Relaxed structures from a DFT study of the etch step (*Si)(*SiH)2SiF + HF(g) + HF(g) → (*SiH)2SiF2 + *SiH + HF(g) (HF breaking the Si-Si back bond, with a second HF as the proton's relay) on Si(110), with one H on each top Si atom

They can include metastable forms, forms that only their symmetry keeps from distorting, and reference structures, such as a clean host or a free molecule. Many lattices were held, and may come from another functional. Learned potentials proposed many of the starting structures, and made any amorphous part.

A slab (3 F, 25 H and 60 Si atoms), relaxed in r2SCAN+rVV10 with the first 24 atoms held:
88
Lattice="11.531 0 0 0 10.8715 0 0 0 27.5" pbc="T T F"
H 0 0.874 6
H 3.844 0.874 6
H 7.687 0.874 6
H 1.922 3.203 6
H 5.766 3.203 6
H 9.609 3.203 6
H 0 6.309 6
H 3.844 6.309 6
H 7.687 6.309 6
H 1.922 8.639 6
H 5.766 8.639 6
H 9.609 8.639 6
Si 0 0 7.214
Si 3.844 0 7.214
Si 7.687 0 7.214
Si 1.922 4.077 7.214
Si 5.766 4.077 7.214
Si 9.609 4.077 7.214
Si 0 5.436 7.214
Si 3.844 5.436 7.214
Si 7.687 5.436 7.214
Si 1.922 9.513 7.214
Si 5.766 9.513 7.214
Si 9.609 9.513 7.214
Si 0.001 1.358 9.126
Si 3.843 1.358 9.127
Si 7.689 1.359 9.127
Si 1.922 2.717 9.126
Si 5.766 2.714 9.124
Si 9.611 2.716 9.124
Si 0.001 6.795 9.127
Si 3.843 6.797 9.125
Si 7.687 6.799 9.122
Si 1.921 8.154 9.127
Si 5.765 8.155 9.126
Si 9.611 8.154 9.126
Si 0.001 0.002 11.046
Si 1.921 4.076 11.044
Si 5.767 4.082 11.037
Si 9.612 4.077 11.037
Si 0.001 5.436 11.046
Si 3.843 5.435 11.042
Si 7.691 5.435 11.033
Si 1.921 9.511 11.047
Si 5.766 9.514 11.045
Si 9.613 9.512 11.044
Si 3.843 10.87 11.045
Si 7.69 10.87 11.045
Si 5.768 2.704 12.947
Si 7.69 6.797 12.945
Si 3.839 1.355 12.965
Si 7.699 1.358 12.963
Si 11.528 1.362 12.964
Si 1.921 2.72 12.963
Si 9.612 2.731 12.959
Si 0.001 6.784 12.973
Si 3.848 6.798 12.957
Si 1.919 8.15 12.965
Si 5.769 8.156 12.964
Si 9.616 8.152 12.962
Si 5.777 4.128 14.81
Si 1.918 4.08 14.878
Si 9.614 4.079 14.884
Si 3.833 5.432 14.873
Si 7.708 5.448 14.866
Si 11.53 5.426 14.895
Si 1.922 9.521 14.872
Si 5.771 9.523 14.874
Si 9.613 9.516 14.874
Si 0 10.863 14.871
Si 3.845 10.86 14.874
Si 7.694 10.862 14.873
H 0.001 0.862 16.085
H 3.845 0.865 16.083
H 7.696 0.865 16.084
H 1.935 3.204 16.087
H 9.599 3.155 16.052
H 0.005 6.304 16.1
H 3.862 6.302 16.087
H 7.656 6.336 16.062
H 1.919 8.648 16.085
H 5.773 8.648 16.085
H 9.613 8.64 16.084
F 5.802 3.169 16.17
H 6.861 3.167 17.396
F 9.26 5.113 17.928
H 8.639 4.419 18.049
F 7.502 3.2 18.089

A slab (3 F, 25 H and 60 Si atoms), relaxed in r2SCAN+rVV10 with the first 24 atoms held:
88
Lattice="11.531 0 0 0 10.8715 0 0 0 27.5" pbc="T T F"
H 0 0.874 6
H 3.844 0.874 6
H 7.687 0.874 6
H 1.922 3.203 6
H 5.766 3.203 6
H 9.609 3.203 6
H 0 6.309 6
H 3.844 6.309 6
H 7.687 6.309 6
H 1.922 8.639 6
H 5.766 8.639 6
H 9.609 8.639 6
Si 0 0 7.214
Si 3.844 0 7.214
Si 7.687 0 7.214
Si 1.922 4.077 7.214
Si 5.766 4.077 7.214
Si 9.609 4.077 7.214
Si 0 5.436 7.214
Si 3.844 5.436 7.214
Si 7.687 5.436 7.214
Si 1.922 9.513 7.214
Si 5.766 9.513 7.214
Si 9.609 9.513 7.214
Si 0 1.358 9.128
Si 3.839 1.357 9.126
Si 7.692 1.357 9.126
Si 1.921 2.719 9.128
Si 5.765 2.706 9.103
Si 9.611 2.719 9.128
Si 0 6.795 9.128
Si 3.842 6.798 9.131
Si 7.69 6.798 9.129
Si 1.919 8.156 9.129
Si 5.766 8.152 9.125
Si 9.613 8.156 9.129
Si 1.923 4.081 11.045
Si 5.766 4.079 10.992
Si 9.609 4.081 11.045
Si 0 5.439 11.05
Si 7.686 5.434 11.044
Si 5.767 9.511 11.042
Si 3.842 10.864 11.041
Si 7.691 10.866 11.042
Si 0.001 0.007 11.052
Si 3.845 5.434 11.051
Si 1.917 9.509 11.051
Si 9.615 9.51 11.051
Si 5.767 2.676 12.855
Si 3.836 1.348 12.961
Si -0.001 1.383 12.964
Si 7.699 1.35 12.963
Si 1.934 2.727 12.965
Si 9.6 2.733 12.968
Si -0.001 6.785 12.978
Si 3.858 6.791 12.976
Si 7.674 6.785 12.969
Si 1.924 8.147 12.971
Si 9.605 8.146 12.969
Si 5.768 8.161 12.967
H 5.764 3.636 14.002
Si 11.529 0.008 14.86
Si 1.94 4.072 14.889
Si 9.596 4.068 14.901
Si 0 5.402 14.882
Si 1.915 9.535 14.869
Si 5.767 9.523 14.877
Si 9.614 9.532 14.869
Si 3.846 10.865 14.88
Si 7.686 10.867 14.882
Si 3.724 5.602 15.008
Si 7.815 5.599 15
Si 5.771 4.88 15.948
H 3.29 6.633 16.002
H 8.233 6.653 15.973
H 3.848 0.876 16.084
H 7.685 0.877 16.086
H 11.529 0.87 16.08
H 1.933 3.193 16.096
H 9.601 3.184 16.1
H 0.007 6.275 16.094
H 5.766 8.635 16.082
H 1.889 8.687 16.097
H 9.642 8.686 16.098
F 5.761 3.33 16.352
F 5.795 5.584 17.419
F 8.22 4.847 18.241
H 7.357 5.197 18.232

A slab (3 F, 25 H and 60 Si atoms), relaxed in r2SCAN+rVV10 with the first 24 atoms held:
88
Lattice="11.531 0 0 0 10.8715 0 0 0 27.5" pbc="T T F"
H 0 0.874 6
H 3.844 0.874 6
H 7.687 0.874 6
H 1.922 3.203 6
H 5.766 3.203 6
H 9.609 3.203 6
H 0 6.309 6
H 3.844 6.309 6
H 7.687 6.309 6
H 1.922 8.639 6
H 5.766 8.639 6
H 9.609 8.639 6
Si 0 0 7.214
Si 3.844 0 7.214
Si 7.687 0 7.214
Si 1.922 4.077 7.214
Si 5.766 4.077 7.214
Si 9.609 4.077 7.214
Si 0 5.436 7.214
Si 3.844 5.436 7.214
Si 7.687 5.436 7.214
Si 1.922 9.513 7.214
Si 5.766 9.513 7.214
Si 9.609 9.513 7.214
Si 0 1.36 9.126
Si 3.841 1.358 9.125
Si 7.691 1.358 9.125
Si 1.922 2.719 9.128
Si 5.766 2.71 9.11
Si 9.61 2.72 9.127
Si 0.001 6.794 9.127
Si 3.842 6.797 9.13
Si 7.69 6.797 9.131
Si 1.92 8.155 9.128
Si 5.766 8.151 9.124
Si 9.612 8.155 9.128
Si 0.001 0.008 11.049
Si 1.924 4.082 11.044
Si 5.767 4.081 11.008
Si 9.609 4.082 11.044
Si 0.001 5.439 11.049
Si 3.846 5.436 11.05
Si 1.917 9.511 11.047
Si 5.767 9.51 11.04
Si 9.616 9.511 11.048
Si 3.843 10.863 11.038
Si 7.691 10.864 11.038
Si 7.688 5.436 11.051
Si 5.768 2.674 12.873
Si 3.838 1.344 12.958
Si 7.698 1.344 12.959
Si 0 1.383 12.961
Si 1.936 2.724 12.96
Si 9.597 2.727 12.961
Si 0.002 6.788 12.975
Si 3.855 6.798 12.969
Si 7.68 6.795 12.973
Si 1.923 8.154 12.968
Si 5.768 8.163 12.967
Si 9.611 8.153 12.969
H 5.767 3.594 14.053
Si 0 0.015 14.861
Si 1.941 4.068 14.883
Si 9.596 4.062 14.89
Si 0 5.398 14.874
Si 1.914 9.538 14.87
Si 5.769 9.521 14.88
Si 9.619 9.537 14.871
Si 3.847 10.863 14.879
Si 7.689 10.865 14.88
Si 3.709 5.615 15.001
Si 7.829 5.614 15.007
Si 5.767 5.008 15.994
H 3.246 6.649 15.979
H 8.293 6.652 15.98
H 0.001 0.88 16.078
H 3.852 0.88 16.08
H 7.691 0.878 16.082
H 1.937 3.194 16.093
H 9.606 3.183 16.093
H 0.004 6.266 16.09
H 5.766 8.632 16.083
H 1.885 8.69 16.097
H 9.65 8.689 16.098
F 5.772 3.455 16.48
F 5.762 5.785 17.395
H 7.02 2.843 17.572
F 7.808 2.661 18.033

A slab (3 F, 25 H and 60 Si atoms), relaxed in r2SCAN+rVV10 with the first 24 atoms held:
88
Lattice="11.531 0 0 0 10.8715 0 0 0 27.5" pbc="T T F"
H 0 0.874 6
H 3.844 0.874 6
H 7.687 0.874 6
H 1.922 3.203 6
H 5.766 3.203 6
H 9.609 3.203 6
H 0 6.309 6
H 3.844 6.309 6
H 7.687 6.309 6
H 1.922 8.639 6
H 5.766 8.639 6
H 9.609 8.639 6
Si 0 0 7.214
Si 3.844 0 7.214
Si 7.687 0 7.214
Si 1.922 4.077 7.214
Si 5.766 4.077 7.214
Si 9.609 4.077 7.214
Si 0 5.436 7.214
Si 3.844 5.436 7.214
Si 7.687 5.436 7.214
Si 1.922 9.513 7.214
Si 5.766 9.513 7.214
Si 9.609 9.513 7.214
Si 0.001 1.36 9.126
Si 3.84 1.358 9.125
Si 7.691 1.358 9.126
Si 1.921 2.719 9.127
Si 5.766 2.71 9.11
Si 9.611 2.719 9.128
Si 0 6.794 9.127
Si 3.842 6.797 9.131
Si 7.689 6.797 9.13
Si 1.919 8.155 9.128
Si 5.766 8.151 9.124
Si 9.612 8.155 9.128
Si 0.001 0.008 11.049
Si 1.924 4.081 11.044
Si 5.766 4.08 11.007
Si 9.609 4.081 11.045
Si 0.001 5.439 11.05
Si 7.687 5.435 11.049
Si 1.916 9.51 11.048
Si 5.765 9.51 11.04
Si 9.616 9.511 11.047
Si 3.841 10.863 11.038
Si 7.69 10.863 11.039
Si 3.845 5.435 11.051
Si 5.764 2.673 12.871
Si 3.835 1.342 12.959
Si 7.695 1.343 12.959
Si 0.002 1.381 12.962
Si 1.936 2.726 12.962
Si 9.597 2.724 12.961
Si 0.001 6.787 12.976
Si 3.853 6.794 12.973
Si 7.679 6.798 12.968
Si 1.923 8.152 12.97
Si 5.765 8.162 12.966
Si 9.611 8.154 12.968
H 5.765 3.594 14.05
Si 0.002 0.014 14.862
Si 1.941 4.061 14.891
Si 9.595 4.069 14.884
Si 0.005 5.397 14.875
Si 1.915 9.536 14.872
Si 5.765 9.519 14.879
Si 9.619 9.537 14.871
Si 3.845 10.863 14.881
Si 7.685 10.862 14.879
Si 3.709 5.611 15.007
Si 7.828 5.617 14.999
Si 5.773 5.006 15.992
H 3.246 6.647 15.982
H 8.291 6.652 15.976
H 0.001 0.88 16.079
H 3.845 0.878 16.082
H 7.68 0.878 16.08
H 1.932 3.182 16.096
H 9.595 3.195 16.094
H 0.001 6.265 16.091
H 5.767 8.629 16.081
H 1.884 8.687 16.098
H 9.648 8.688 16.097
F 5.781 3.451 16.472
F 5.775 5.779 17.395
H 4.562 2.841 17.592
F 3.784 2.665 18.071

A slab (3 F, 25 H and 60 Si atoms), relaxed in r2SCAN+rVV10 with the first 24 atoms held:
88
Lattice="11.531 0 0 0 10.8715 0 0 0 27.5" pbc="T T F"
H 0 0.874 6
H 3.844 0.874 6
H 7.687 0.874 6
H 1.922 3.203 6
H 5.766 3.203 6
H 9.609 3.203 6
H 0 6.309 6
H 3.844 6.309 6
H 7.687 6.309 6
H 1.922 8.639 6
H 5.766 8.639 6
H 9.609 8.639 6
Si 0 0 7.214
Si 3.844 0 7.214
Si 7.687 0 7.214
Si 1.922 4.077 7.214
Si 5.766 4.077 7.214
Si 9.609 4.077 7.214
Si 0 5.436 7.214
Si 3.844 5.436 7.214
Si 7.687 5.436 7.214
Si 1.922 9.513 7.214
Si 5.766 9.513 7.214
Si 9.609 9.513 7.214
Si 0 1.359 9.126
Si 3.842 1.36 9.127
Si 7.689 1.361 9.125
Si 1.921 2.718 9.126
Si 5.765 2.715 9.122
Si 9.61 2.718 9.126
Si 0 6.794 9.126
Si 3.843 6.797 9.124
Si 7.687 6.797 9.125
Si 1.921 8.154 9.126
Si 5.765 8.154 9.125
Si 9.61 8.153 9.127
Si 3.842 0 11.045
Si 7.686 -0.001 11.039
Si 11.53 0.001 11.044
Si 1.92 4.075 11.045
Si 5.764 4.082 11.035
Si 9.608 4.076 11.045
Si -0.001 5.435 11.045
Si 3.841 5.436 11.041
Si 7.687 5.436 11.042
Si 1.92 9.514 11.042
Si 5.764 9.515 11.041
Si 9.608 9.514 11.043
Si 5.764 2.7 12.942
Si 3.846 6.81 12.948
Si 3.838 1.346 12.972
Si 7.69 1.346 12.965
Si -0.001 1.357 12.964
Si 1.922 2.714 12.962
Si 9.605 2.714 12.96
Si 7.678 6.807 12.951
Si 11.529 6.796 12.961
Si 1.916 8.16 12.963
Si 5.763 8.175 12.971
Si 9.608 8.157 12.963
Si 5.76 4.127 14.803
Si 1.917 4.085 14.869
Si 9.609 4.082 14.869
Si 3.827 5.445 14.86
Si 7.698 5.439 14.865
Si 11.528 5.429 14.87
Si 1.92 9.522 14.876
Si 5.764 9.515 14.905
Si 9.607 9.52 14.874
Si 3.844 10.859 14.893
Si 7.684 10.858 14.882
Si 11.528 10.861 14.873
H 3.823 0.881 16.088
H 7.716 0.891 16.069
H 11.526 0.865 16.083
H 1.927 3.221 16.087
H 9.6 3.216 16.087
H 3.857 6.305 16.081
H 7.671 6.301 16.085
H 11.528 6.298 16.085
H 1.908 8.64 16.081
H 5.765 8.589 16.069
H 9.612 8.642 16.082
F 5.736 3.164 16.153
H 6.283 2.562 17.548
F 5.873 10.535 17.929
H 6.141 0.535 18.158
F 6.563 2.121 18.333

A slab (3 F, 25 H and 60 Si atoms), relaxed in r2SCAN+rVV10 with the first 24 atoms held:
88
Lattice="11.531 0 0 0 10.8715 0 0 0 27.5" pbc="T T F"
H 0 0.874 6
H 3.844 0.874 6
H 7.687 0.874 6
H 1.922 3.203 6
H 5.766 3.203 6
H 9.609 3.203 6
H 0 6.309 6
H 3.844 6.309 6
H 7.687 6.309 6
H 1.922 8.639 6
H 5.766 8.639 6
H 9.609 8.639 6
Si 0 0 7.214
Si 3.844 0 7.214
Si 7.687 0 7.214
Si 1.922 4.077 7.214
Si 5.766 4.077 7.214
Si 9.609 4.077 7.214
Si 0 5.436 7.214
Si 3.844 5.436 7.214
Si 7.687 5.436 7.214
Si 1.922 9.513 7.214
Si 5.766 9.513 7.214
Si 9.609 9.513 7.214
Si -0.001 1.358 9.126
Si 3.842 1.358 9.127
Si 7.687 1.358 9.127
Si 1.921 2.716 9.126
Si 5.765 2.714 9.122
Si 9.609 2.716 9.126
Si 0 6.796 9.126
Si 3.843 6.798 9.124
Si 7.688 6.798 9.124
Si 1.921 8.155 9.127
Si 5.766 8.155 9.127
Si 9.609 8.155 9.127
Si -0.001 -0.001 11.044
Si 3.842 0.001 11.047
Si 7.685 0.002 11.048
Si 1.92 4.076 11.042
Si 5.764 4.083 11.031
Si 9.609 4.076 11.042
Si 3.841 5.436 11.037
Si 7.688 5.435 11.037
Si 11.53 5.435 11.043
Si 1.921 9.512 11.045
Si 5.764 9.513 11.047
Si 9.607 9.514 11.044
Si 5.762 2.721 12.947
Si 3.839 1.359 12.967
Si 7.686 1.361 12.968
Si 11.529 1.358 12.962
Si 1.919 2.719 12.961
Si 9.608 2.718 12.961
Si 3.844 6.79 12.956
Si 7.682 6.795 12.952
Si 11.528 6.792 12.962
Si 1.919 8.15 12.961
Si 5.762 8.155 12.967
Si 9.608 8.152 12.96
Si 5.761 4.132 14.825
Si 1.915 4.082 14.873
Si 9.61 4.082 14.872
Si 3.822 5.444 14.887
Si 7.703 5.444 14.877
Si 11.528 5.427 14.873
Si 1.92 9.518 14.87
Si 5.762 9.516 14.881
Si 9.606 9.52 14.869
Si 3.841 10.86 14.875
Si 7.683 10.86 14.874
Si 11.529 10.859 14.868
H 3.835 0.862 16.087
H 7.692 0.86 16.087
H 11.528 0.86 16.081
F 5.777 3.098 16.125
H 1.913 3.208 16.084
H 9.604 3.21 16.085
H 3.818 6.334 16.08
H 7.706 6.328 16.078
H 11.528 6.301 16.085
H 1.916 8.646 16.082
H 5.764 8.639 16.09
H 9.606 8.647 16.081
H 6.656 3.242 17.482
F 5.721 5.743 17.891
F 7.105 3.592 18.235
H 6.279 5.057 18.206

A slab (3 F, 25 H and 60 Si atoms), relaxed in r2SCAN+rVV10 with the first 24 atoms held:
88
Lattice="11.531 0 0 0 10.8715 0 0 0 27.5" pbc="T T F"
H 0 0.874 6
H 3.844 0.874 6
H 7.687 0.874 6
H 1.922 3.203 6
H 5.766 3.203 6
H 9.609 3.203 6
H 0 6.309 6
H 3.844 6.309 6
H 7.687 6.309 6
H 1.922 8.639 6
H 5.766 8.639 6
H 9.609 8.639 6
Si 0 0 7.214
Si 3.844 0 7.214
Si 7.687 0 7.214
Si 1.922 4.077 7.214
Si 5.766 4.077 7.214
Si 9.609 4.077 7.214
Si 0 5.436 7.214
Si 3.844 5.436 7.214
Si 7.687 5.436 7.214
Si 1.922 9.513 7.214
Si 5.766 9.513 7.214
Si 9.609 9.513 7.214
Si 0 1.358 9.126
Si 3.843 1.36 9.126
Si 7.689 1.36 9.124
Si 1.92 2.718 9.127
Si 5.766 2.716 9.124
Si 9.61 2.717 9.125
Si 0 6.796 9.125
Si 3.842 6.797 9.124
Si 7.688 6.797 9.125
Si 1.921 8.154 9.126
Si 5.765 8.153 9.125
Si 9.61 8.154 9.128
Si 0.001 0 11.045
Si 3.844 -0.001 11.042
Si 1.918 4.078 11.044
Si 5.766 4.085 11.036
Si 9.611 4.077 11.041
Si 3.84 5.434 11.039
Si 7.692 5.438 11.042
Si 11.529 5.44 11.045
Si 1.922 9.512 11.043
Si 5.765 9.513 11.042
Si 9.611 9.512 11.047
Si 7.689 10.869 11.038
Si 5.767 2.704 12.943
Si 0 1.354 12.966
Si 3.838 1.356 12.963
Si 7.693 1.353 12.956
Si 1.919 2.718 12.96
Si 9.612 2.717 12.956
Si 3.844 6.794 12.954
Si 7.691 6.805 12.955
Si 11.528 6.801 12.963
Si 1.921 8.155 12.963
Si 5.763 8.152 12.96
Si 9.612 8.171 12.979
Si 5.775 4.119 14.814
Si 0.004 0.003 14.888
Si 1.916 4.08 14.873
Si 9.621 4.079 14.868
Si 0.002 5.432 14.87
Si 3.833 5.43 14.871
Si 7.709 5.437 14.867
Si 1.917 9.522 14.871
Si 5.76 9.519 14.865
Si 9.609 9.54 14.897
Si 3.84 10.86 14.871
Si 7.676 10.863 14.867
H 0.031 0.886 16.088
H 3.846 0.865 16.081
H 7.627 0.882 16.06
H 1.917 3.211 16.088
H 9.628 3.203 16.075
H 3.86 6.301 16.085
H 7.679 6.3 16.087
H 11.53 6.3 16.086
H 1.924 8.645 16.08
H 5.763 8.645 16.078
H 9.602 8.655 16.099
F 5.796 3.152 16.164
H 6.917 2.933 17.335
F 9.539 1.153 17.823
H 8.832 1.761 17.916
F 7.582 2.895 18.004

A slab (2 F, 24 H and 60 Si atoms), relaxed in r2SCAN+rVV10 with the first 24 atoms held:
86
Lattice="11.531 0 0 0 10.8715 0 0 0 27.5" pbc="T T F"
H 0 0.874 6
H 3.844 0.874 6
H 7.687 0.874 6
H 1.922 3.203 6
H 5.766 3.203 6
H 9.609 3.203 6
H 0 6.309 6
H 3.844 6.309 6
H 7.687 6.309 6
H 1.922 8.639 6
H 5.766 8.639 6
H 9.609 8.639 6
Si 0 0 7.214
Si 3.844 0 7.214
Si 7.687 0 7.214
Si 1.922 4.077 7.214
Si 5.766 4.077 7.214
Si 9.609 4.077 7.214
Si 0 5.436 7.214
Si 3.844 5.436 7.214
Si 7.687 5.436 7.214
Si 1.922 9.513 7.214
Si 5.766 9.513 7.214
Si 9.609 9.513 7.214
Si 0 1.36 9.126
Si 3.84 1.357 9.125
Si 7.691 1.357 9.125
Si 1.921 2.719 9.128
Si 5.766 2.708 9.107
Si 9.61 2.719 9.128
Si 0 6.794 9.127
Si 3.842 6.797 9.131
Si 7.689 6.797 9.13
Si 1.919 8.154 9.128
Si 5.765 8.151 9.124
Si 9.612 8.154 9.127
Si 0 0.007 11.049
Si 1.923 4.081 11.045
Si 5.765 4.079 11.002
Si 9.608 4.082 11.044
Si 0 5.439 11.049
Si 1.916 9.51 11.048
Si 5.766 9.51 11.04
Si 9.615 9.51 11.048
Si 3.841 10.863 11.039
Si 7.691 10.863 11.038
Si 3.845 5.435 11.05
Si 7.685 5.435 11.05
Si 5.766 2.675 12.866
Si 3.837 1.345 12.959
Si 7.695 1.345 12.957
Si 0 1.382 12.962
Si 1.935 2.726 12.963
Si 9.596 2.726 12.961
Si 0 6.788 12.976
Si 3.856 6.792 12.974
Si 7.676 6.793 12.974
Si 1.924 8.149 12.969
Si 9.607 8.15 12.968
Si 5.765 8.162 12.965
H 5.766 3.605 14.034
Si 0 0.01 14.858
Si 1.943 4.073 14.884
Si 9.587 4.072 14.883
Si -0.001 5.397 14.874
Si 1.915 9.535 14.869
Si 5.766 9.521 14.878
Si 9.616 9.535 14.869
Si 3.846 10.865 14.879
Si 7.686 10.866 14.879
Si 3.72 5.61 15.008
Si 7.811 5.61 15.007
Si 5.766 4.952 16.002
H 3.253 6.646 15.981
H 8.28 6.646 15.98
H 0 0.874 16.078
H 3.847 0.879 16.082
H 7.682 0.879 16.081
H 1.933 3.195 16.092
H 9.597 3.193 16.09
H 11.529 6.266 16.089
H 5.767 8.633 16.081
H 1.886 8.688 16.098
H 9.645 8.689 16.098
F 5.767 3.405 16.422
F 5.765 5.721 17.408
